Relaxed structures: I41/amd Sn(100) on P21/m Ir4Si5(001)

7 cells of Sn(100) on 6 of Ir4Si5(001), with [013] along [010]; the film is strained by +1.9% and −3.7% in the plane and +0.7% along its normal. The learned potential PET-MAD placed the film on the substrate, for up to three pairs of terminations. DFT then relaxed up to 6 Å on each side of the interface, with the rest of the substrate held and the rest of the film rigid, and the same atoms of each slab alone.

The interface (Ir48Si60Sn56), relaxed in r2SCAN+rVV10:
164
Lattice="-10.8344 0 0 -3.6115 -11.7864 0 0 0 35.84" pbc="T T F"
Si -9.933 -7.551 6.877
Si -6.322 -7.551 6.877
Si -2.71 -7.551 6.877
Si -9.933 -1.658 6.877
Si -6.322 -1.658 6.877
Si -2.71 -1.658 6.877
Si -11.739 -10.389 7.76
Si -8.127 -10.389 7.76
Si -4.516 -10.389 7.76
Si -11.739 -4.495 7.76
Si -8.127 -4.495 7.76
Si -4.516 -4.495 7.76
Ir -11.738 -8.11 8.346
Ir -8.126 -8.11 8.346
Ir -4.515 -8.11 8.346
Ir -8.126 -2.217 8.346
Ir -4.515 -2.217 8.346
Ir -0.903 -2.217 8.346
Ir -13.546 -11.666 8.412
Ir -9.935 -11.666 8.412
Ir -6.324 -11.666 8.412
Ir -9.935 -5.772 8.412
Ir -6.324 -5.772 8.412
Ir -2.712 -5.772 8.412
Si -13.543 -9.383 9.433
Si -9.931 -9.383 9.433
Si -6.32 -9.383 9.433
Si -9.931 -3.49 9.433
Si -6.32 -3.49 9.433
Si -2.708 -3.49 9.433
Si -11.738 -6.48 10.215
Si -8.126 -6.48 10.215
Si -4.515 -6.48 10.215
Si -8.126 -0.587 10.215
Si -4.514 -0.587 10.215
Si -0.903 -0.587 10.215
Ir -11.738 -8.734 11.128
Ir -8.126 -8.734 11.128
Ir -4.515 -8.734 11.128
Ir -8.126 -2.841 11.128
Ir -4.515 -2.841 11.128
Ir -0.903 -2.841 11.128
Ir -13.545 -11.086 11.151
Ir -9.934 -11.086 11.151
Ir -6.322 -11.086 11.151
Ir -9.934 -5.193 11.151
Ir -6.322 -5.193 11.151
Ir -2.711 -5.193 11.151
Si -9.931 -7.45 12.036
Si -6.32 -7.45 12.036
Si -2.709 -7.45 12.036
Si -9.931 -1.557 12.036
Si -6.32 -1.557 12.036
Si -2.709 -1.557 12.036
Si -11.737 -10.467 12.801
Si -8.126 -10.467 12.801
Si -4.514 -10.467 12.801
Si -11.737 -4.574 12.801
Si -8.126 -4.574 12.801
Si -4.514 -4.574 12.801
Ir -9.931 -11.772 13.906
Ir -6.323 -11.769 13.916
Ir -11.754 -8.208 13.912
Ir -8.13 -8.201 13.916
Ir -4.502 -8.217 13.923
Ir -9.936 -5.883 13.896
Ir -6.309 -5.89 13.909
Ir -2.715 -5.876 13.908
Ir -8.114 -2.329 13.921
Ir -4.515 -2.31 13.935
Ir -0.907 -2.312 13.922
Ir -9.923 -0.009 13.895
Si -13.542 -9.547 14.484
Si -9.94 -9.509 14.464
Si -6.323 -9.507 14.481
Si -9.934 -3.625 14.475
Si -6.306 -3.638 14.486
Si -2.712 -3.624 14.488
Si -4.503 -6.374 15.518
Si -11.744 -6.349 15.493
Si -8.129 -6.347 15.495
Si -8.139 -0.479 15.51
Si -4.522 -0.453 15.533
Si -0.887 -0.457 15.513
Si -11.76 -8.952 16.224
Si -4.487 -8.969 16.248
Si -8.155 -8.949 16.241
Si -11.738 -3.07 16.232
Si -8.104 -3.112 16.229
Si -4.502 -3.08 16.25
Ir -13.542 -10.534 16.602
Ir -9.954 -10.533 16.589
Ir -6.339 -10.511 16.616
Ir -9.939 -4.668 16.599
Ir -6.292 -4.666 16.624
Ir -2.685 -4.633 16.641
Ir -11.839 -7.083 17.723
Ir -8.134 -7.034 17.749
Ir -4.415 -7.096 17.785
Ir -8.086 -1.252 17.753
Ir -4.535 -1.237 17.765
Ir -0.878 -1.184 17.763
Si -6.324 -8.485 17.998
Si -9.931 -2.672 17.978
Si -13.492 -8.711 18.125
Si -9.989 -8.489 18.052
Si -6.297 -2.737 18.094
Si -2.699 -2.647 18.081
Sn -10.49 -11.055 19.184
Sn -5.756 -11.008 19.251
Sn -6.267 -5.44 19.345
Sn -2.848 -5.404 19.305
Sn -9.531 -5.125 19.34
Sn -4.624 -8.436 20.311
Sn -8.056 -2.615 20.344
Sn -10.379 -0.448 20.349
Sn -8.422 -8.409 20.402
Sn -1.023 -3.038 20.415
Sn -4.426 -2.905 20.488
Sn -8.147 -11.605 20.64
Sn -12.586 -9.672 20.612
Sn -11.423 -6.949 20.629
Sn -6.174 -6.806 22.304
Sn -4.801 -11.315 22.892
Sn -12.61 -6.157 23.225
Sn -6.842 -2.735 23.179
Sn -4.338 -4.593 23.316
Sn -2.838 -1.977 23.335
Sn -11.609 -10.304 23.352
Sn -7.208 -9.482 23.409
Sn -3.429 -8.663 23.444
Sn -9.89 -7.873 23.377
Sn -8.475 -5.239 23.423
Sn -11.028 -3.643 23.357
Sn -5.359 -0.145 23.413
Sn -9.461 -1.098 23.503
Sn -10.103 -11.271 26.222
Sn -6.34 -10.2 26.223
Sn -12.682 -9.588 26.222
Sn -8.919 -8.516 26.223
Sn -4.428 -7.904 26.222
Sn -11.499 -6.832 26.223
Sn -7.007 -6.22 26.222
Sn -3.244 -5.149 26.223
Sn -9.587 -4.536 26.222
Sn -5.824 -3.465 26.223
Sn -1.332 -2.852 26.222
Sn -8.403 -1.781 26.223
Sn -3.912 -1.169 26.222
Sn -0.149 -0.097 26.223
Sn -4.811 -11.194 29.012
Sn -11.68 -10.255 29.021
Sn -7.39 -9.511 29.012
Sn -3.425 -8.572 29.021
Sn -9.97 -7.827 29.012
Sn -6.005 -6.888 29.021
Sn -12.549 -6.143 29.012
Sn -8.585 -5.204 29.021
Sn -4.295 -4.459 29.012
Sn -11.164 -3.52 29.021
Sn -6.874 -2.775 29.012
Sn -2.91 -1.836 29.021
Sn -9.454 -1.092 29.012
Sn -5.489 -0.153 29.021

The strained slab of I41/amd Sn(100) alone (Sn56), relaxed in r2SCAN+rVV10:
56
Lattice="-10.8344 0 0 -3.6115 -11.7864 0 0 0 21.6" pbc="T T F"
Sn -10.335 -11.146 6.539
Sn -6.269 -10.265 6.529
Sn -12.914 -9.462 6.539
Sn -8.848 -8.583 6.528
Sn -4.659 -7.779 6.538
Sn -11.427 -6.898 6.528
Sn -7.24 -6.096 6.537
Sn -3.172 -5.214 6.527
Sn -9.818 -4.41 6.539
Sn -5.752 -3.53 6.526
Sn -1.563 -2.726 6.536
Sn -8.332 -1.845 6.525
Sn -4.143 -1.042 6.538
Sn -0.077 -0.162 6.527
Sn -4.836 -11.193 9.296
Sn -11.743 -10.223 9.304
Sn -7.417 -9.509 9.296
Sn -3.489 -8.539 9.305
Sn -9.996 -7.825 9.294
Sn -6.069 -6.856 9.302
Sn -12.575 -6.143 9.294
Sn -8.648 -5.172 9.305
Sn -4.321 -4.458 9.297
Sn -11.226 -3.489 9.303
Sn -6.899 -2.774 9.296
Sn -2.973 -1.806 9.303
Sn -9.48 -1.091 9.293
Sn -5.553 -0.122 9.305
Sn -10.171 -11.251 12.277
Sn -6.408 -10.179 12.277
Sn -12.751 -9.567 12.277
Sn -8.988 -8.495 12.277
Sn -4.496 -7.883 12.277
Sn -11.567 -6.812 12.277
Sn -7.075 -6.199 12.277
Sn -3.312 -5.128 12.277
Sn -9.655 -4.516 12.277
Sn -5.892 -3.444 12.277
Sn -1.4 -2.832 12.277
Sn -8.472 -1.76 12.277
Sn -3.98 -1.148 12.277
Sn -0.217 -0.077 12.277
Sn -4.879 -11.174 15.067
Sn -11.748 -10.235 15.075
Sn -7.458 -9.49 15.067
Sn -3.494 -8.551 15.075
Sn -10.038 -7.806 15.067
Sn -6.073 -6.867 15.075
Sn -12.617 -6.122 15.067
Sn -8.653 -5.183 15.075
Sn -4.363 -4.439 15.067
Sn -11.233 -3.5 15.075
Sn -6.942 -2.755 15.067
Sn -2.978 -1.816 15.075
Sn -9.522 -1.071 15.067
Sn -5.557 -0.132 15.075

The interface (Ir48Si60Sn56), relaxed in r2SCAN+rVV10:
164
Lattice="-10.8344 0 0 -3.6115 -11.7864 0 0 0 35.84" pbc="T T F"
Ir -11.735 -9.314 7.119
Ir -8.124 -9.314 7.119
Ir -4.512 -9.314 7.119
Ir -11.735 -3.421 7.119
Ir -8.124 -3.421 7.119
Ir -4.512 -3.421 7.119
Si -13.54 -10.866 7.205
Si -9.928 -10.866 7.205
Si -6.317 -10.866 7.205
Si -9.928 -4.973 7.205
Si -6.317 -4.973 7.205
Si -2.705 -4.973 7.205
Si -9.924 -7.57 7.92
Si -6.313 -7.57 7.92
Si -2.701 -7.57 7.92
Si -9.924 -1.677 7.92
Si -6.313 -1.677 7.92
Si -2.701 -1.677 7.92
Si -11.732 -10.385 9.081
Si -8.121 -10.385 9.081
Si -4.509 -10.385 9.081
Si -11.732 -4.492 9.081
Si -8.121 -4.492 9.081
Si -4.509 -4.492 9.081
Ir -13.54 -11.691 9.642
Ir -9.928 -11.691 9.642
Ir -6.316 -11.691 9.642
Ir -9.928 -5.798 9.642
Ir -6.316 -5.798 9.642
Ir -2.705 -5.798 9.642
Ir -11.735 -8.081 9.686
Ir -8.124 -8.081 9.686
Ir -4.512 -8.081 9.686
Ir -8.124 -2.188 9.686
Ir -4.512 -2.188 9.686
Ir -0.901 -2.188 9.686
Si -13.539 -9.365 10.71
Si -9.928 -9.365 10.71
Si -6.316 -9.365 10.71
Si -9.928 -3.471 10.71
Si -6.316 -3.471 10.71
Si -2.705 -3.471 10.71
Si -11.736 -6.498 11.501
Si -8.125 -6.498 11.501
Si -4.513 -6.498 11.501
Si -8.125 -0.605 11.501
Si -4.513 -0.605 11.501
Si -0.902 -0.605 11.501
Ir -13.543 -11.101 12.403
Ir -9.931 -11.101 12.403
Ir -6.32 -11.101 12.403
Ir -11.737 -8.739 12.421
Ir -8.126 -8.739 12.421
Ir -4.514 -8.739 12.421
Ir -9.931 -5.208 12.403
Ir -6.32 -5.208 12.403
Ir -2.709 -5.208 12.403
Ir -8.126 -2.846 12.421
Ir -4.514 -2.846 12.421
Ir -0.903 -2.846 12.421
Si -9.934 -7.462 13.297
Si -6.319 -7.473 13.272
Si -2.707 -7.459 13.305
Si -9.927 -1.575 13.281
Si -6.32 -1.573 13.29
Si -2.711 -1.565 13.307
Si -11.729 -10.454 14.073
Si -8.139 -10.462 14.078
Si -4.501 -10.474 14.074
Si -11.734 -4.573 14.073
Si -8.12 -4.583 14.07
Si -4.514 -4.586 14.068
Ir -9.945 -11.783 15.102
Ir -6.329 -11.765 15.144
Ir -9.931 -5.876 15.113
Ir -6.319 -5.92 15.08
Ir -2.704 -5.873 15.136
Ir -9.888 -0.01 15.095
Ir -8.155 -8.208 15.217
Ir -4.468 -8.222 15.219
Ir -0.891 -2.301 15.212
Ir -11.741 -8.204 15.341
Ir -8.092 -2.333 15.311
Ir -4.53 -2.323 15.265
Si -13.529 -9.567 15.817
Si -9.935 -9.544 15.815
Si -6.316 -9.484 15.757
Si -6.303 -3.7 15.788
Si -9.929 -3.631 15.788
Si -2.7 -3.614 15.777
Si -4.505 -6.358 16.731
Si -4.508 -0.408 16.722
Si -0.909 -0.403 16.676
Si -8.138 -6.358 16.752
Si -11.735 -6.282 16.765
Si -8.119 -0.404 16.761
Si -11.712 -3.105 17.527
Si -4.474 -8.991 17.58
Si -8.143 -8.947 17.58
Si -8.071 -3.291 17.583
Si -4.562 -3.236 17.577
Si -11.748 -9.171 17.668
Ir -13.619 -10.854 17.82
Ir -9.847 -10.814 17.817
Ir -6.348 -10.509 17.837
Ir -6.308 -4.997 17.78
Ir -9.989 -4.882 17.819
Ir -2.621 -4.752 17.848
Sn -0.415 -1.196 19.345
Sn -4.183 -6.719 19.41
Sn -5.364 -1.367 19.376
Sn -8.328 -6.715 19.472
Sn -8.124 -0.287 19.669
Sn -11.541 -5.322 20.015
Sn -9.171 -3.204 20.07
Sn -9.43 -9.595 20.233
Sn -6.175 -9.005 20.175
Sn -11.963 -8.098 20.167
Sn -3.074 -3.456 20.255
Sn -2.912 -0.28 20.308
Sn -3.28 -9.981 20.385
Sn -6.084 -4.339 20.397
Sn -12.498 -11.448 22.741
Sn -9.347 -6.43 22.937
Sn -11.932 -4.66 22.97
Sn -8.153 -3.716 23.049
Sn -8.669 -10.469 23.085
Sn -5.52 -5.436 23.108
Sn -2.426 -0.32 23.139
Sn -11.206 -8.751 23.194
Sn -6.856 -8.109 23.175
Sn -2.951 -7.04 23.158
Sn -10.672 -1.974 23.245
Sn -6.349 -1.362 23.197
Sn -4.265 -9.723 23.323
Sn -3.751 -3.025 23.302
Sn -6.972 -11.523 26.045
Sn -3.209 -10.452 26.045
Sn -9.551 -9.839 26.045
Sn -5.789 -8.768 26.045
Sn -12.131 -8.155 26.045
Sn -8.368 -7.084 26.045
Sn -3.876 -6.472 26.045
Sn -10.948 -5.4 26.045
Sn -6.456 -4.788 26.045
Sn -2.693 -3.717 26.045
Sn -9.036 -3.104 26.045
Sn -5.273 -2.033 26.045
Sn -0.781 -1.421 26.045
Sn -7.852 -0.349 26.045
Sn -12.514 -11.446 28.835
Sn -8.55 -10.507 28.843
Sn -4.259 -9.762 28.835
Sn -11.129 -8.823 28.843
Sn -6.839 -8.079 28.835
Sn -2.874 -7.14 28.843
Sn -9.419 -6.395 28.835
Sn -5.454 -5.456 28.843
Sn -11.998 -4.711 28.835
Sn -8.034 -3.772 28.843
Sn -3.743 -3.027 28.835
Sn -10.613 -2.088 28.843
Sn -6.323 -1.343 28.835
Sn -2.358 -0.405 28.843

The interface (Ir48Si60Sn56), relaxed in r2SCAN+rVV10:
164
Lattice="-10.8344 0 0 -3.6115 -11.7864 0 0 0 35.84" pbc="T T F"
Si -11.737 -11.288 6.973
Si -8.126 -11.288 6.973
Si -4.514 -11.288 6.973
Si -11.737 -5.395 6.973
Si -8.126 -5.395 6.973
Si -4.514 -5.395 6.973
Ir -9.932 -6.827 7.329
Ir -6.321 -6.827 7.329
Ir -2.71 -6.827 7.329
Ir -9.932 -0.933 7.329
Ir -6.321 -0.933 7.329
Ir -2.71 -0.933 7.329
Ir -11.739 -9.333 8.395
Ir -8.128 -9.333 8.395
Ir -4.516 -9.333 8.395
Ir -11.739 -3.44 8.395
Ir -8.128 -3.44 8.395
Ir -4.516 -3.44 8.395
Si -13.544 -10.863 8.743
Si -9.933 -10.863 8.743
Si -6.322 -10.863 8.743
Si -9.933 -4.97 8.743
Si -6.322 -4.97 8.743
Si -2.71 -4.97 8.743
Si -9.931 -7.645 9.494
Si -6.319 -7.645 9.494
Si -2.708 -7.645 9.494
Si -9.931 -1.752 9.494
Si -6.319 -1.752 9.494
Si -2.708 -1.752 9.494
Si -11.736 -10.344 10.509
Si -8.125 -10.344 10.509
Si -4.513 -10.344 10.509
Si -11.736 -4.451 10.509
Si -8.125 -4.451 10.509
Si -4.513 -4.451 10.509
Ir -13.543 -11.661 11.078
Ir -9.932 -11.661 11.078
Ir -6.32 -11.661 11.078
Ir -11.739 -8.081 11.121
Ir -8.128 -8.081 11.121
Ir -4.516 -8.081 11.121
Ir -9.932 -5.768 11.078
Ir -6.32 -5.768 11.078
Ir -2.709 -5.768 11.078
Ir -8.128 -2.188 11.121
Ir -4.516 -2.188 11.121
Ir -0.905 -2.188 11.121
Si -13.543 -9.373 12.191
Si -9.932 -9.373 12.191
Si -6.32 -9.373 12.191
Si -9.931 -3.48 12.191
Si -6.32 -3.48 12.191
Si -2.709 -3.48 12.191
Si -11.743 -6.495 12.969
Si -8.126 -6.487 12.972
Si -4.5 -6.499 12.965
Si -8.115 -0.6 12.964
Si -4.518 -0.6 12.97
Si -0.905 -0.597 12.974
Ir -4.498 -8.761 13.841
Ir -8.114 -2.865 13.834
Ir -13.532 -11.107 13.866
Ir -9.924 -11.092 13.873
Ir -6.327 -11.1 13.867
Ir -11.738 -8.742 13.895
Ir -8.133 -8.73 13.912
Ir -9.941 -5.208 13.863
Ir -6.303 -5.215 13.857
Ir -2.703 -5.2 13.876
Ir -4.512 -2.848 13.897
Ir -0.91 -2.842 13.905
Si -9.941 -7.456 14.786
Si -6.305 -7.472 14.754
Si -2.709 -7.452 14.777
Si -9.921 -1.575 14.756
Si -6.319 -1.561 14.768
Si -2.717 -1.564 14.789
Si -4.532 -10.476 15.533
Si -8.133 -4.585 15.513
Si -11.731 -10.439 15.569
Si -8.129 -10.422 15.586
Si -11.743 -4.549 15.581
Si -4.501 -4.54 15.574
Ir -4.544 -8.236 16.55
Ir -8.147 -2.346 16.538
Ir -13.506 -11.764 16.625
Ir -9.956 -11.746 16.639
Ir -6.369 -11.748 16.629
Ir -9.96 -5.859 16.622
Ir -6.279 -5.868 16.605
Ir -11.747 -8.204 16.676
Ir -8.111 -8.204 16.728
Ir -2.736 -5.855 16.654
Ir -4.527 -2.312 16.686
Ir -0.889 -2.324 16.694
Si -13.602 -9.491 17.238
Si -6.38 -3.609 17.237
Si -9.933 -9.5 17.309
Si -2.713 -3.603 17.326
Si -6.276 -9.503 17.407
Si -9.881 -3.612 17.372
Si -8.125 -6.132 18.036
Si -0.945 -0.32 18.021
Si -4.484 -6.548 18.137
Si -11.726 -6.275 18.129
Si -8.07 -0.668 18.128
Si -4.528 -0.374 18.141
Sn -11.868 -8.935 19.457
Sn -4.76 -3.001 19.488
Sn -8.003 -8.361 19.59
Sn -11.519 -2.554 19.569
Sn -13.598 -11.407 19.927
Sn -6.268 -5.648 20.103
Sn -5.509 -9.861 20.244
Sn -2.408 -4.825 20.217
Sn -8.997 -4.051 20.229
Sn -9.511 -10.776 20.308
Sn -3.603 -7.631 20.541
Sn -10.399 -6.64 20.634
Sn -7.313 -1.654 20.572
Sn -3.088 -0.787 20.626
Sn -8.16 -11.63 23.11
Sn -3.869 -10.916 23.074
Sn -10.729 -9.936 23.108
Sn -6.434 -9.208 23.106
Sn -5.063 -6.568 23.062
Sn -7.613 -4.94 23.081
Sn -3.363 -4.143 23.109
Sn -10.18 -3.23 23.056
Sn -13.235 -8.316 23.21
Sn -8.973 -7.573 23.236
Sn -11.666 -5.809 23.176
Sn -5.896 -2.489 23.2
Sn -1.854 -1.615 23.244
Sn -8.55 -0.754 23.171
Sn -13.569 -11.636 26.058
Sn -9.077 -11.024 26.057
Sn -5.314 -9.952 26.058
Sn -11.656 -9.34 26.057
Sn -7.894 -8.269 26.058
Sn -3.402 -7.656 26.057
Sn -10.473 -6.585 26.058
Sn -5.981 -5.972 26.057
Sn -2.218 -4.901 26.058
Sn -8.561 -4.289 26.057
Sn -4.798 -3.217 26.058
Sn -11.14 -2.605 26.057
Sn -7.378 -1.534 26.058
Sn -2.886 -0.921 26.057
Sn -3.785 -10.947 28.847
Sn -6.364 -9.263 28.847
Sn -8.944 -7.579 28.847
Sn -11.523 -5.895 28.847
Sn -3.269 -4.212 28.847
Sn -5.848 -2.528 28.847
Sn -8.428 -0.844 28.847
Sn -8.075 -11.691 28.856
Sn -10.654 -10.008 28.856
Sn -13.234 -8.324 28.856
Sn -4.979 -6.64 28.856
Sn -7.559 -4.956 28.856
Sn -10.139 -3.273 28.856
Sn -1.884 -1.589 28.856
